Relaxed surfaces of PbNb2O6 (P-31m)

Miller indices refer to the conventional cell with roughly a = 5.3 Å, c = 5.2 Å. A slab's termination, or an adsorbate's site, needn't be the most stable one. Unless it was free, the lattice is the bulk crystal's, which may come from another functional.

A (0001) slab (12 Nb, 36 O and 6 Pb atoms), relaxed in r2SCAN with the first 20 atoms held:
54
Lattice="5.3287 0 0 0 9.2296 0 0 0 30.6761" pbc="T T F"
Pb 0 0 12.689
Pb 2.664 4.615 12.689
O 2.044 0 14.241
O 4.307 1.77 14.241
O 1.642 2.845 14.241
O 4.708 4.615 14.241
O 1.642 6.385 14.241
O 4.307 7.459 14.241
Nb 2.664 1.538 15.338
Nb 0 3.077 15.338
Nb 0 6.153 15.338
Nb 2.664 7.691 15.338
O 3.285 0 16.436
O 1.022 1.77 16.436
O 3.686 2.845 16.436
O 0.62 4.615 16.436
O 3.686 6.385 16.436
O 1.022 7.459 16.436
Pb 0 0 17.987
Pb 2.664 4.615 17.987
Pb 0.072 0 7.812
O 1.6 2.668 8.912
O 4.761 4.615 8.875
O 1.6 6.562 8.912
O 1.967 0 9.046
O 4.38 1.581 9.052
O 4.38 7.649 9.052
Nb 0.039 3.113 9.914
Nb 0.039 6.117 9.914
Nb 2.622 1.572 10.188
Nb 2.622 7.658 10.188
O 0.701 4.615 11.041
O 3.695 2.919 11.067
O 3.695 6.311 11.067
O 3.202 0 11.245
O 1.044 1.861 11.24
O 1.044 7.369 11.24
O 1.621 2.754 19.436
O 4.792 4.615 19.431
O 1.621 6.475 19.436
O 1.964 0 19.635
O 4.298 1.696 19.609
O 4.298 7.533 19.609
Nb 0.043 3.043 20.488
Nb 0.043 6.187 20.488
Nb 2.626 1.502 20.762
Nb 2.626 7.728 20.762
O 3.613 3.034 21.624
O 0.698 4.615 21.63
O 3.613 6.195 21.624
O 3.232 0 21.801
O 1.064 1.947 21.764
O 1.064 7.283 21.764
Pb 2.592 4.615 22.864

A (0001) slab (6 Nb, 18 O and 3 Pb atoms), relaxed in r2SCAN with the first 9 atoms held:
27
Lattice="5.3287 0 0 -2.6644 4.6148 0 0 0 29.1242" pbc="T T F"
Pb 0 0 12.689
O 2.044 0 14.241
O -1.022 1.77 14.241
O 1.642 2.845 14.241
Nb 2.664 1.538 15.338
Nb 0 3.077 15.338
O 3.285 0 16.436
O 1.022 1.77 16.436
O -1.642 2.845 16.436
Pb 0 0 7.457
O 1.928 0 8.623
O -0.964 1.67 8.623
O 1.7 2.945 8.623
Nb 2.664 1.538 9.801
Nb 0 3.077 9.801
O 3.325 0 10.802
O 1.002 1.735 10.802
O -1.663 2.88 10.802
Pb 0 0 18.269
O 1.988 0 19.408
O -0.994 1.722 19.408
O 1.67 2.893 19.408
Nb 2.664 1.538 20.62
Nb 0 3.077 20.62
O 3.298 0 21.562
O 1.015 1.758 21.562
O -1.649 2.856 21.562
